Relaxed structures from a DFT study of N on C's site at the Si core of the basal 90° Shockley partial in SiC (P63mc)

They can include metastable forms and reference structures, such as a clean host or a free molecule. Learned potentials proposed many of the starting structures, and made any amorphous part.

The defect in the dipole's cell (C447NSi448, net moment 1 μB), relaxed in r2SCAN:
896
Lattice="19.5527 -20.1928 -1.5565 17.7566 20.1928 1.5522 0 0 12.3107" pbc="T T T"
Si 8.973 -2.386 -0.185
C 8.889 -5.505 -0.063
C 17.567 -17.962 -0.017
Si 19.365 -17.339 -0.009
C 19.452 -15.447 -0.011
Si 15.943 -14.792 -0.008
Si 21.242 -14.824 -0.011
C 15.972 -12.903 -0.01
C 21.284 -12.92 -0.013
Si 14.209 -12.274 -0.009
Si 19.513 -12.287 -0.011
Si 24.853 -12.31 -0.019
C 14.205 -10.401 -0.012
C 19.521 -10.395 -0.011
C 24.866 -10.397 -0.014
Si 12.43 -9.79 -0.013
Si 17.743 -9.765 -0.011
Si 23.084 -9.755 -0.012
Si 28.433 -9.761 -0.016
C 12.412 -7.917 -0.019
C 17.721 -7.872 -0.011
C 23.077 -7.844 -0.01
C 28.443 -7.831 -0.009
Si 8.883 -7.353 -0.035
Si 14.171 -7.282 -0.012
Si 19.49 -7.24 -0.009
Si 24.859 -7.198 -0.009
Si 30.235 -7.206 -0.017
C 14.13 -5.406 -0.009
C 19.437 -5.35 -0.008
C 24.83 -5.285 -0.004
C 30.261 -5.287 -0.021
Si 10.644 -4.887 -0.019
Si 5.408 -4.812 -0.021
Si 15.874 -4.748 -0.007
Si 21.202 -4.706 -0.009
Si 32.08 -4.686 -0.011
Si 26.619 -4.618 0.029
C 10.652 -3.056 -0.009
C 5.49 -2.926 -0.019
C 15.774 -2.857 0
C 21.086 -2.81 -0.012
C 32.159 -2.775 -0.017
Si 13.988 -2.254 0.003
Si 3.789 -2.237 0.011
Si 19.266 -2.198 -0.006
Si 24.642 -2.117 0.011
Si 30.371 -2.101 -0.034
C 13.784 -0.366 0.027
C 19.056 -0.312 -0.003
C 36.01 -0.303 -0.005
C 26.564 -2.683 0.088
C 4.053 -0.345 0.071
Si 5.93 0.244 0.123
Si 11.99 0.229 0.071
Si 27.169 0.529 0.368
Si 9.405 0.205 1.202
C 8.071 -3.028 1.362
Si 25.081 0.533 1.401
C 8.967 2.096 1.413
C 20.226 -17.979 1.532
Si 22.035 -17.361 1.535
C 22.118 -15.465 1.529
C 16.806 -15.43 1.528
Si 23.918 -14.85 1.522
Si 18.584 -14.808 1.527
C 13.328 -12.882 1.529
C 18.625 -12.911 1.528
C 23.954 -12.938 1.522
Si 16.859 -12.28 1.528
Si 22.179 -12.295 1.526
C 11.549 -10.412 1.526
C 16.86 -10.397 1.527
C 22.191 -10.393 1.527
C 27.54 -10.408 1.522
Si 9.774 -9.808 1.524
Si 15.086 -9.776 1.527
Si 20.409 -9.761 1.528
Si 25.761 -9.754 1.525
C 9.765 -7.944 1.511
C 15.063 -7.893 1.526
C 20.392 -7.861 1.529
C 25.763 -7.831 1.529
Si 11.53 -7.325 1.526
Si 16.825 -7.256 1.529
Si 22.168 -7.225 1.529
Si 27.55 -7.187 1.534
C 6.256 -5.457 1.516
C 11.509 -5.465 1.529
C 16.773 -5.371 1.531
C 22.119 -5.33 1.531
C 27.558 -5.265 1.546
Si 8.029 -4.877 1.457
Si 13.242 -4.787 1.529
Si 18.527 -4.726 1.531
Si 23.893 -4.676 1.533
Si 29.385 -4.654 1.531
C 2.888 -2.87 1.542
C 13.167 -2.896 1.541
C 18.413 -2.832 1.534
C 23.776 -2.781 1.535
C 29.454 -2.752 1.53
Si 6.372 -2.358 1.526
Si 11.395 -2.311 1.526
Si 16.61 -2.217 1.541
Si 21.939 -2.175 1.532
Si 33.118 -2.172 1.528
C 21.694 -0.292 1.529
C 33.361 -0.28 1.501
Si 19.894 0.328 1.539
Si 35.161 0.338 1.523
Si 29.926 0.398 1.53
C 14.382 2.178 1.55
C 19.726 2.221 1.541
C 30.086 2.289 1.546
C 24.919 2.386 1.545
Si 5.179 2.797 1.544
Si 10.752 2.757 1.515
Si 16.154 2.822 1.545
Si 21.47 2.865 1.539
Si 31.858 2.897 1.547
C 5.247 4.698 1.536
C 10.688 4.66 1.53
C 16.068 4.712 1.542
C 21.398 4.75 1.544
C 31.922 4.781 1.544
Si 7.055 5.308 1.509
Si 12.469 5.316 1.539
Si 17.838 5.355 1.542
Si 28.427 5.451 1.549
C 7.078 7.23 1.527
C 12.444 7.227 1.54
C 17.799 7.251 1.543
C 23.12 7.283 1.547
C 28.43 7.315 1.54
Si 10.654 7.854 1.537
Si 16.013 7.87 1.543
Si 21.342 7.888 1.544
Si 26.653 7.914 1.548
C 10.658 9.773 1.541
C 16.007 9.765 1.543
C 21.329 9.765 1.542
C 26.646 9.774 1.538
Si 14.229 10.403 1.543
Si 19.558 10.396 1.543
Si 24.868 10.382 1.54
C 24.866 12.25 1.535
C 14.251 12.31 1.546
C 19.572 12.287 1.544
Si 16.04 12.93 1.546
Si 21.347 12.899 1.542
C 16.096 14.824 1.549
C 21.389 14.781 1.543
Si 17.892 15.45 1.549
Si 27.658 -2.092 1.606
C 11.155 -0.421 1.592
C 1.342 -0.315 1.551
C 16.392 -0.331 1.558
Si 3.15 0.304 1.568
Si 14.57 0.285 1.583
C 3.351 2.195 1.551
Si 26.67 2.99 1.6
C 26.669 4.843 1.569
Si 23.148 5.404 1.55
C 18.004 17.346 1.555
Si 16.256 17.996 1.553
C 28.157 -0.238 1.735
C 6.744 -0.522 1.759
C 8.277 -0.527 2.472
Si 8.807 -2.357 2.905
Si 8.883 -7.34 3.045
C 8.878 -5.48 3.02
Si 10.618 -4.832 3.049
Si 24.684 -2.119 3.043
C 24.414 -0.236 2.999
C 30.82 -0.247 3.013
Si 22.555 0.36 3.048
Si 7.94 2.72 2.972
C 7.953 4.642 3.026
C 17.571 -17.963 3.066
Si 19.362 -17.341 3.068
C 19.451 -15.447 3.068
Si 15.951 -14.783 3.067
Si 21.24 -14.821 3.067
C 15.979 -12.897 3.068
C 21.283 -12.919 3.065
Si 14.212 -12.277 3.069
Si 19.513 -12.287 3.067
Si 24.855 -12.312 3.058
C 14.207 -10.404 3.067
C 19.521 -10.394 3.067
C 24.867 -10.398 3.064
Si 12.433 -9.796 3.065
Si 17.743 -9.766 3.067
Si 23.085 -9.756 3.066
Si 28.433 -9.76 3.064
C 12.418 -7.928 3.06
C 17.72 -7.873 3.068
C 23.077 -7.844 3.068
C 28.442 -7.83 3.073
Si 14.173 -7.284 3.063
Si 19.489 -7.241 3.068
Si 24.859 -7.199 3.068
Si 30.235 -7.205 3.075
C 14.133 -5.407 3.064
C 19.435 -5.351 3.07
C 24.833 -5.288 3.069
C 30.263 -5.287 3.082
Si 5.409 -4.818 3.065
Si 15.874 -4.747 3.07
Si 21.2 -4.708 3.07
Si 32.088 -4.696 3.074
Si 26.622 -4.621 3.075
C 5.495 -2.94 3.073
C 10.575 -2.937 3.056
C 15.77 -2.853 3.077
C 21.081 -2.815 3.07
C 32.181 -2.8 3.078
C 26.573 -2.688 3.078
Si 3.784 -2.247 3.081
Si 13.979 -2.248 3.085
Si 19.264 -2.199 3.074
Si 30.412 -2.111 3.07
C 13.699 -0.366 3.14
C 3.971 -0.349 3.111
C 19.047 -0.315 3.072
C 35.997 -0.299 3.075
Si 5.764 0.241 3.146
Si 0.501 0.324 3.095
Si 17.247 0.311 3.085
Si 32.563 0.364 3.05
C 6.066 2.132 3.068
C 11.662 2.12 3.086
C 17.071 2.204 3.081
C 22.359 2.247 3.078
C 32.707 2.258 3.075
C 27.527 2.374 3.145
Si 13.453 2.782 3.089
Si 18.826 2.844 3.078
Si 24.075 2.93 3.098
Si 34.484 2.875 3.079
Si 29.274 2.999 3.092
C 13.377 4.681 3.08
C 18.742 4.73 3.08
C 24.034 4.8 3.098
C 29.303 4.849 3.082
Si 9.758 5.279 3.064
Si 15.157 5.335 3.082
Si 20.501 5.374 3.082
Si 25.785 5.442 3.106
Si 31.074 5.438 3.085
C 9.758 7.208 3.075
C 15.122 7.239 3.081
C 20.464 7.262 3.082
C 25.773 7.309 3.09
Si 7.978 7.863 3.069
Si 13.333 7.861 3.081
Si 18.683 7.878 3.081
Si 23.996 7.903 3.085
Si 29.314 7.917 3.083
C 13.332 9.768 3.082
C 18.673 9.765 3.082
C 23.985 9.769 3.08
Si 11.553 10.419 3.081
Si 16.899 10.4 3.082
Si 22.212 10.39 3.081
C 11.569 12.344 3.084
C 16.919 12.298 3.084
C 22.217 12.27 3.08
Si 18.7 12.919 3.084
Si 23.99 12.868 3.074
Si 13.366 12.952 3.083
C 18.753 14.808 3.087
C 13.411 14.854 3.084
Si 20.538 15.428 3.085
Si 15.222 15.467 3.087
C 15.327 17.366 3.088
Si 18.911 17.982 3.095
Si 11.82 0.22 3.187
Si 27.879 0.563 3.444
Si 8.338 0.214 4.294
C 8.057 -3.007 4.496
Si 29.967 0.538 4.471
C 8.795 2.081 4.503
C 20.224 -17.976 4.609
Si 22.033 -17.357 4.613
C 22.117 -15.463 4.604
C 16.804 -15.433 4.607
Si 18.584 -14.808 4.608
Si 23.917 -14.849 4.597
C 13.326 -12.89 4.608
C 18.625 -12.911 4.606
C 23.954 -12.937 4.598
Si 16.86 -12.28 4.607
Si 22.179 -12.295 4.603
C 11.55 -10.413 4.605
C 16.86 -10.396 4.607
C 22.191 -10.393 4.605
C 27.539 -10.409 4.599
Si 9.774 -9.809 4.599
Si 15.085 -9.774 4.605
Si 20.41 -9.76 4.606
Si 25.761 -9.753 4.603
C 9.766 -7.946 4.584
C 15.062 -7.891 4.604
C 20.393 -7.859 4.607
C 25.762 -7.829 4.607
Si 11.528 -7.323 4.589
Si 16.824 -7.256 4.606
Si 22.171 -7.222 4.607
Si 27.545 -7.179 4.612
C 6.257 -5.463 4.597
C 11.507 -5.459 4.582
C 16.772 -5.371 4.609
C 22.126 -5.324 4.608
C 27.536 -5.244 4.625
Si 8.02 -4.868 4.556
Si 13.248 -4.798 4.603
Si 18.526 -4.726 4.61
Si 23.904 -4.668 4.606
Si 29.34 -4.607 4.609
C 2.89 -2.865 4.621
C 13.182 -2.918 4.613
C 18.411 -2.833 4.612
C 23.811 -2.765 4.598
C 29.338 -2.631 4.605
Si 11.415 -2.364 4.626
Si 6.375 -2.298 4.609
Si 16.611 -2.217 4.617
Si 21.95 -2.172 4.602
Si 33.127 -2.172 4.609
C 1.358 -0.316 4.641
C 16.406 -0.331 4.623
C 21.695 -0.292 4.579
C 33.357 -0.279 4.607
Si 14.595 0.287 4.64
Si 19.893 0.328 4.601
Si 35.158 0.341 4.618
Si 25.12 0.388 4.599
C 3.363 2.19 4.635
C 14.398 2.18 4.623
C 19.723 2.22 4.615
C 24.96 2.285 4.631
C 30.141 2.389 4.62
Si 10.682 2.684 4.598
Si 5.199 2.783 4.628
Si 16.162 2.824 4.62
Si 21.465 2.865 4.616
Si 31.893 2.94 4.619
C 10.655 4.62 4.61
C 5.255 4.688 4.616
C 16.073 4.714 4.619
C 21.396 4.751 4.62
C 26.666 4.832 4.648
C 31.94 4.809 4.619
Si 7.062 5.294 4.588
Si 12.452 5.296 4.616
Si 17.841 5.357 4.619
Si 23.143 5.415 4.626
Si 28.429 5.448 4.632
C 7.08 7.222 4.604
C 12.436 7.216 4.618
C 17.8 7.252 4.62
C 23.117 7.289 4.624
C 28.429 7.314 4.624
Si 10.652 7.855 4.614
Si 16.014 7.871 4.62
Si 21.341 7.89 4.621
Si 26.654 7.914 4.626
C 10.658 9.773 4.618
C 16.007 9.766 4.621
C 21.328 9.767 4.62
C 26.645 9.773 4.616
Si 14.23 10.405 4.62
Si 19.557 10.397 4.621
Si 24.869 10.384 4.617
C 14.251 12.313 4.622
C 19.571 12.286 4.622
C 24.867 12.254 4.612
Si 16.04 12.931 4.623
Si 21.346 12.898 4.62
C 16.095 14.826 4.625
C 21.388 14.779 4.622
Si 17.891 15.452 4.626
C 18.002 17.351 4.632
Si 16.252 17.997 4.629
Si 27.383 -2.065 4.672
C 6.592 -0.402 4.688
Si 3.177 0.3 4.667
Si 26.67 2.972 4.673
C 11.024 -0.535 4.836
C 26.896 -0.232 4.799
C 9.482 -0.555 5.513
Si 8.974 -2.386 5.97
C 17.566 -17.963 6.146
Si 19.365 -17.339 6.15
C 19.452 -15.447 6.146
Si 15.943 -14.792 6.144
Si 21.242 -14.825 6.145
C 15.972 -12.903 6.145
C 21.284 -12.92 6.143
Si 14.209 -12.274 6.144
Si 19.513 -12.288 6.144
Si 24.853 -12.31 6.136
C 14.205 -10.401 6.144
C 19.521 -10.395 6.145
C 24.866 -10.397 6.141
Si 12.43 -9.79 6.142
Si 17.743 -9.765 6.145
Si 23.084 -9.755 6.143
Si 28.433 -9.761 6.139
C 12.412 -7.917 6.137
C 17.721 -7.872 6.145
C 23.077 -7.844 6.146
C 28.443 -7.831 6.146
Si 8.883 -7.353 6.12
Si 14.171 -7.282 6.143
Si 19.49 -7.24 6.146
Si 24.859 -7.198 6.146
Si 30.235 -7.205 6.138
C 8.889 -5.505 6.092
C 14.13 -5.406 6.146
C 19.437 -5.35 6.147
C 30.261 -5.287 6.135
Si 10.644 -4.887 6.136
Si 5.408 -4.812 6.134
Si 15.874 -4.748 6.149
Si 21.202 -4.706 6.146
Si 32.081 -4.688 6.144
C 10.652 -3.056 6.146
C 5.489 -2.926 6.137
C 21.087 -2.81 6.143
C 32.162 -2.782 6.139
Si 19.266 -2.198 6.149
Si 30.374 -2.107 6.126
C 24.234 -0.26 6.102
C 30.64 -0.214 6.081
Si 22.49 0.351 6.128
Si 32.496 0.374 6.128
C 11.689 2.121 6.142
Si 7.95 2.723 6.09
C 7.957 4.645 6.126
Si 9.758 5.283 6.144
Si 7.978 7.863 6.146
C 24.83 -5.285 6.152
Si 26.619 -4.618 6.185
C 15.774 -2.857 6.156
C 26.565 -2.683 6.245
Si 13.988 -2.254 6.158
Si 3.789 -2.237 6.166
Si 24.643 -2.116 6.167
C 13.784 -0.366 6.182
C 4.053 -0.345 6.227
C 19.057 -0.312 6.152
C 36.008 -0.302 6.15
Si 11.99 0.229 6.226
Si 0.496 0.325 6.167
Si 17.241 0.311 6.165
C 6.097 2.141 6.184
C 17.069 2.204 6.162
C 22.348 2.246 6.152
C 32.695 2.257 6.156
C 27.518 2.353 6.227
Si 13.465 2.794 6.153
Si 18.826 2.841 6.158
Si 24.068 2.934 6.154
Si 34.478 2.869 6.156
Si 29.27 2.951 6.177
C 13.382 4.688 6.155
C 18.742 4.729 6.159
C 24.031 4.802 6.159
C 29.296 4.819 6.17
Si 15.16 5.338 6.156
Si 20.502 5.373 6.159
Si 25.785 5.443 6.18
Si 31.066 5.424 6.158
C 9.759 7.211 6.152
C 15.124 7.24 6.158
C 20.464 7.262 6.16
C 25.772 7.309 6.168
Si 13.334 7.86 6.155
Si 18.683 7.878 6.16
Si 23.995 7.903 6.163
Si 29.314 7.917 6.161
C 13.334 9.766 6.158
C 18.673 9.765 6.16
C 23.985 9.769 6.157
Si 11.555 10.415 6.158
Si 16.898 10.399 6.16
Si 22.212 10.39 6.158
C 11.574 12.333 6.162
C 16.918 12.298 6.162
C 22.217 12.269 6.158
Si 13.369 12.949 6.164
Si 18.7 12.919 6.161
Si 23.991 12.865 6.153
C 13.417 14.849 6.167
C 18.753 14.809 6.164
Si 20.539 15.431 6.163
Si 15.225 15.468 6.166
C 15.333 17.366 6.169
Si 18.912 17.982 6.175
Si 5.93 0.244 6.278
Si 27.17 0.536 6.527
Si 9.405 0.205 7.357
C 8.071 -3.028 7.518
Si 8.029 -4.877 7.612
Si 25.079 0.531 7.558
C 8.967 2.096 7.568
C 20.227 -17.979 7.689
Si 22.036 -17.361 7.691
C 22.118 -15.465 7.685
C 16.802 -15.432 7.683
Si 23.918 -14.85 7.678
Si 18.583 -14.809 7.683
C 13.327 -12.884 7.685
C 18.624 -12.912 7.684
C 23.954 -12.938 7.677
Si 16.858 -12.282 7.683
Si 22.179 -12.295 7.681
C 11.55 -10.411 7.682
C 16.86 -10.399 7.683
C 22.191 -10.393 7.682
C 27.54 -10.408 7.678
Si 9.773 -9.807 7.679
Si 15.086 -9.776 7.683
Si 20.409 -9.761 7.684
Si 25.761 -9.754 7.68
C 9.765 -7.944 7.667
C 15.063 -7.893 7.681
C 20.392 -7.861 7.685
C 25.763 -7.831 7.684
Si 11.53 -7.325 7.681
Si 16.825 -7.256 7.684
Si 22.168 -7.225 7.684
Si 27.55 -7.188 7.689
C 6.256 -5.457 7.671
C 11.509 -5.464 7.684
C 16.773 -5.371 7.687
C 22.119 -5.33 7.686
C 27.558 -5.266 7.701
Si 13.242 -4.787 7.685
Si 18.527 -4.726 7.687
Si 23.893 -4.676 7.688
Si 29.384 -4.654 7.688
C 2.888 -2.87 7.697
C 13.167 -2.896 7.697
C 18.413 -2.832 7.689
C 23.776 -2.781 7.69
C 29.453 -2.753 7.69
Si 6.372 -2.357 7.681
Si 11.395 -2.311 7.681
Si 16.61 -2.216 7.696
Si 21.939 -2.175 7.687
Si 33.118 -2.174 7.682
C 11.155 -0.421 7.747
C 1.342 -0.315 7.706
C 16.392 -0.331 7.713
C 21.693 -0.292 7.685
C 33.36 -0.282 7.658
Si 3.15 0.304 7.724
Si 14.57 0.285 7.738
Si 19.894 0.328 7.695
Si 35.16 0.338 7.68
Si 29.929 0.398 7.679
C 3.351 2.195 7.707
C 14.382 2.178 7.705
C 19.726 2.221 7.696
C 30.085 2.289 7.726
C 24.916 2.384 7.708
Si 5.179 2.797 7.699
Si 10.752 2.757 7.67
Si 16.154 2.822 7.7
Si 21.469 2.865 7.694
Si 31.857 2.897 7.691
C 5.247 4.698 7.691
C 10.688 4.66 7.686
C 16.068 4.712 7.697
C 21.397 4.75 7.699
C 26.667 4.847 7.73
C 31.923 4.781 7.699
Si 7.055 5.308 7.664
Si 12.469 5.316 7.694
Si 17.838 5.355 7.697
Si 23.148 5.404 7.705
Si 28.428 5.449 7.703
C 7.078 7.23 7.682
C 12.444 7.227 7.696
C 17.799 7.251 7.698
C 23.12 7.283 7.702
C 28.431 7.314 7.703
Si 10.654 7.854 7.693
Si 16.013 7.87 7.698
Si 21.342 7.888 7.699
Si 26.653 7.913 7.705
C 10.658 9.773 7.697
C 16.007 9.765 7.699
C 21.329 9.765 7.697
C 26.646 9.774 7.694
Si 14.229 10.403 7.699
Si 19.558 10.396 7.698
Si 24.868 10.382 7.695
C 24.867 12.249 7.69
C 14.251 12.31 7.701
C 19.572 12.287 7.699
Si 16.04 12.93 7.701
Si 21.347 12.899 7.697
C 16.095 14.824 7.704
C 21.389 14.781 7.698
Si 17.891 15.451 7.704
C 18.003 17.347 7.711
Si 16.256 17.996 7.708
Si 27.657 -2.091 7.763
Si 26.665 2.996 7.754
C 6.744 -0.522 7.914
C 28.159 -0.233 7.901
C 8.277 -0.527 8.627
Si 8.807 -2.357 9.061
Si 7.94 2.72 9.127
C 17.569 -17.965 9.221
Si 19.362 -17.341 9.224
C 19.45 -15.447 9.223
Si 15.949 -14.79 9.222
Si 21.24 -14.821 9.222
C 15.974 -12.903 9.223
C 21.283 -12.919 9.22
Si 14.21 -12.276 9.225
Si 19.512 -12.287 9.222
Si 24.855 -12.312 9.214
C 14.207 -10.405 9.222
C 19.521 -10.395 9.223
C 24.867 -10.398 9.219
Si 12.433 -9.795 9.22
Si 17.743 -9.766 9.223
Si 23.085 -9.756 9.221
Si 28.433 -9.76 9.219
C 12.418 -7.927 9.215
C 17.72 -7.874 9.223
C 23.077 -7.844 9.223
C 28.443 -7.83 9.228
Si 8.883 -7.34 9.201
Si 14.174 -7.283 9.219
Si 19.489 -7.241 9.224
Si 24.859 -7.199 9.223
Si 30.235 -7.206 9.23
C 8.878 -5.48 9.175
C 14.133 -5.407 9.219
C 19.435 -5.352 9.226
C 24.832 -5.288 9.224
C 30.263 -5.287 9.239
Si 5.409 -4.818 9.22
Si 10.618 -4.832 9.205
Si 15.874 -4.746 9.226
Si 21.2 -4.708 9.225
Si 32.087 -4.696 9.229
Si 26.622 -4.621 9.23
C 5.495 -2.94 9.228
C 10.575 -2.937 9.211
C 15.77 -2.853 9.233
C 21.08 -2.815 9.225
C 32.179 -2.797 9.234
C 26.571 -2.688 9.233
Si 3.784 -2.247 9.236
Si 13.979 -2.248 9.24
Si 19.263 -2.199 9.229
Si 24.682 -2.12 9.199
Si 30.41 -2.112 9.229
C 19.046 -0.315 9.227
C 35.998 -0.301 9.231
C 24.411 -0.237 9.156
C 30.818 -0.233 9.18
Si 17.247 0.311 9.241
Si 22.553 0.36 9.204
Si 32.567 0.359 9.206
C 6.066 2.132 9.223
C 11.662 2.12 9.241
C 17.071 2.204 9.237
C 22.355 2.247 9.235
C 32.684 2.255 9.239
Si 13.453 2.782 9.244
Si 18.825 2.844 9.233
Si 34.479 2.875 9.24
Si 29.266 2.997 9.226
C 7.954 4.642 9.181
C 13.377 4.681 9.235
C 18.742 4.73 9.235
Si 9.758 5.279 9.22
Si 15.157 5.335 9.237
Si 20.501 5.374 9.237
Si 31.075 5.44 9.234
C 9.758 7.208 9.23
C 15.122 7.239 9.237
C 20.464 7.263 9.237
C 25.771 7.31 9.247
Si 7.978 7.863 9.225
Si 13.333 7.861 9.237
Si 18.683 7.878 9.237
Si 23.994 7.904 9.241
Si 29.313 7.92 9.239
C 13.332 9.768 9.238
C 18.672 9.765 9.237
C 23.984 9.77 9.235
Si 11.553 10.419 9.236
Si 16.899 10.4 9.237
Si 22.211 10.391 9.236
C 11.569 12.344 9.24
C 16.919 12.298 9.239
C 22.217 12.27 9.235
Si 18.7 12.919 9.239
Si 23.99 12.868 9.229
Si 13.367 12.952 9.239
C 18.753 14.808 9.242
C 13.411 14.853 9.241
Si 20.538 15.428 9.24
Si 15.222 15.467 9.242
C 15.327 17.365 9.244
Si 18.91 17.981 9.25
C 13.699 -0.366 9.295
C 3.971 -0.349 9.266
Si 5.764 0.241 9.301
Si 11.82 0.22 9.342
Si 0.502 0.323 9.25
C 27.534 2.385 9.314
Si 24.07 2.931 9.255
C 24.031 4.801 9.255
C 29.31 4.834 9.252
Si 25.781 5.446 9.261
Si 27.872 0.572 9.597
Si 8.338 0.214 10.449
Si 29.953 0.526 10.624
C 9.766 -7.946 10.739
Si 11.528 -7.323 10.745
C 11.507 -5.459 10.737
Si 8.02 -4.868 10.711
C 8.057 -3.007 10.651
C 21.694 -0.293 10.734
C 8.795 2.081 10.658
Si 7.062 5.294 10.743
C 20.225 -17.977 10.762
Si 22.034 -17.357 10.767
C 22.118 -15.463 10.759
C 16.8 -15.434 10.762
Si 18.583 -14.808 10.764
Si 23.918 -14.849 10.752
C 13.325 -12.892 10.763
C 18.623 -12.912 10.761
C 23.954 -12.937 10.753
Si 16.858 -12.282 10.763
Si 22.179 -12.295 10.758
C 11.551 -10.412 10.759
C 16.86 -10.398 10.761
C 22.191 -10.393 10.76
C 27.539 -10.409 10.755
Si 9.774 -9.809 10.754
Si 15.085 -9.774 10.761
Si 20.41 -9.76 10.761
Si 25.761 -9.753 10.758
C 15.062 -7.891 10.759
C 20.393 -7.859 10.762
C 25.762 -7.829 10.763
Si 16.824 -7.256 10.762
Si 22.17 -7.222 10.762
Si 27.545 -7.179 10.768
C 6.257 -5.463 10.753
C 16.772 -5.371 10.764
C 22.126 -5.324 10.763
C 27.535 -5.244 10.78
Si 13.248 -4.798 10.759
Si 18.526 -4.726 10.765
Si 23.904 -4.669 10.761
Si 29.339 -4.609 10.764
C 2.89 -2.865 10.777
C 13.182 -2.918 10.768
C 18.411 -2.833 10.768
C 23.81 -2.766 10.753
C 29.336 -2.628 10.76
Si 11.415 -2.364 10.781
Si 6.375 -2.298 10.764
Si 16.611 -2.217 10.772
Si 21.949 -2.173 10.757
Si 33.128 -2.172 10.764
Si 27.38 -2.066 10.825
C 6.592 -0.402 10.843
C 1.359 -0.317 10.797
C 16.405 -0.331 10.779
C 33.36 -0.28 10.763
Si 3.178 0.299 10.822
Si 14.595 0.287 10.795
Si 19.892 0.328 10.756
Si 35.161 0.339 10.774
Si 25.117 0.388 10.754
C 3.364 2.19 10.79
C 14.398 2.18 10.778
C 19.721 2.22 10.771
C 24.958 2.286 10.786
N 30.143 2.396 10.771
Si 10.682 2.684 10.754
Si 5.199 2.783 10.784
Si 16.161 2.824 10.776
Si 21.463 2.866 10.771
Si 31.906 2.946 10.774
Si 26.661 2.98 10.829
C 10.655 4.62 10.765
C 5.255 4.688 10.771
C 16.073 4.714 10.774
C 21.394 4.751 10.775
C 26.663 4.836 10.805
C 31.924 4.797 10.774
Si 12.452 5.296 10.771
Si 17.841 5.357 10.775
Si 23.14 5.417 10.781
Si 28.424 5.451 10.787
C 7.08 7.223 10.76
C 12.436 7.216 10.773
C 17.8 7.252 10.775
C 23.116 7.29 10.779
C 28.429 7.314 10.779
Si 10.652 7.855 10.77
Si 16.014 7.871 10.775
Si 21.339 7.891 10.777
Si 26.652 7.915 10.782
C 10.658 9.773 10.774
C 16.007 9.766 10.776
C 21.328 9.767 10.775
C 26.645 9.774 10.771
Si 14.23 10.405 10.776
Si 19.557 10.397 10.776
Si 24.869 10.385 10.772
C 14.251 12.313 10.778
C 19.571 12.287 10.777
C 24.867 12.254 10.767
Si 16.041 12.931 10.778
Si 21.346 12.898 10.775
C 16.095 14.826 10.781
C 21.388 14.779 10.777
Si 17.892 15.452 10.782
C 18.003 17.35 10.788
Si 16.253 17.996 10.785
C 26.898 -0.23 10.949
C 11.024 -0.535 10.991
C 9.482 -0.555 11.668
C 30.637 -0.188 12.226
Si 7.951 2.723 12.246
C 24.236 -0.261 12.257
Si 0.498 0.325 12.322
Si 17.241 0.311 12.321
Si 22.49 0.351 12.283
Si 32.502 0.371 12.284
C 6.097 2.141 12.339
C 11.689 2.121 12.297
C 17.069 2.204 12.317
C 22.347 2.246 12.306
C 32.673 2.255 12.303
Si 13.465 2.794 12.308
Si 18.825 2.841 12.313
Si 24.065 2.935 12.308
Si 34.474 2.87 12.306
C 7.957 4.645 12.281
C 13.382 4.688 12.311
C 18.742 4.729 12.314
C 24.029 4.803 12.313
C 29.3 4.808 12.312
Si 9.758 5.283 12.3
Si 15.16 5.338 12.311
Si 20.501 5.373 12.315
Si 25.782 5.445 12.337
Si 31.068 5.426 12.319
C 9.759 7.211 12.307
C 15.124 7.24 12.313
C 20.464 7.262 12.316
C 25.771 7.31 12.323
Si 7.978 7.863 12.302
Si 13.334 7.859 12.311
Si 18.683 7.878 12.315
Si 23.994 7.904 12.318
Si 29.313 7.92 12.316
C 13.334 9.766 12.313
C 18.672 9.765 12.315
C 23.984 9.77 12.312
Si 11.555 10.415 12.314
Si 16.898 10.399 12.315
Si 22.211 10.39 12.314
C 11.575 12.333 12.318
C 16.918 12.298 12.317
C 22.217 12.27 12.313
Si 18.7 12.919 12.317
Si 23.991 12.865 12.308
Si 13.369 12.95 12.319
C 18.753 14.809 12.319
C 13.417 14.852 12.323
Si 20.539 15.431 12.319
Si 15.225 15.467 12.321
C 15.333 17.365 12.325
Si 18.913 17.981 12.33
C 27.533 2.347 12.363
Si 29.264 2.959 12.355
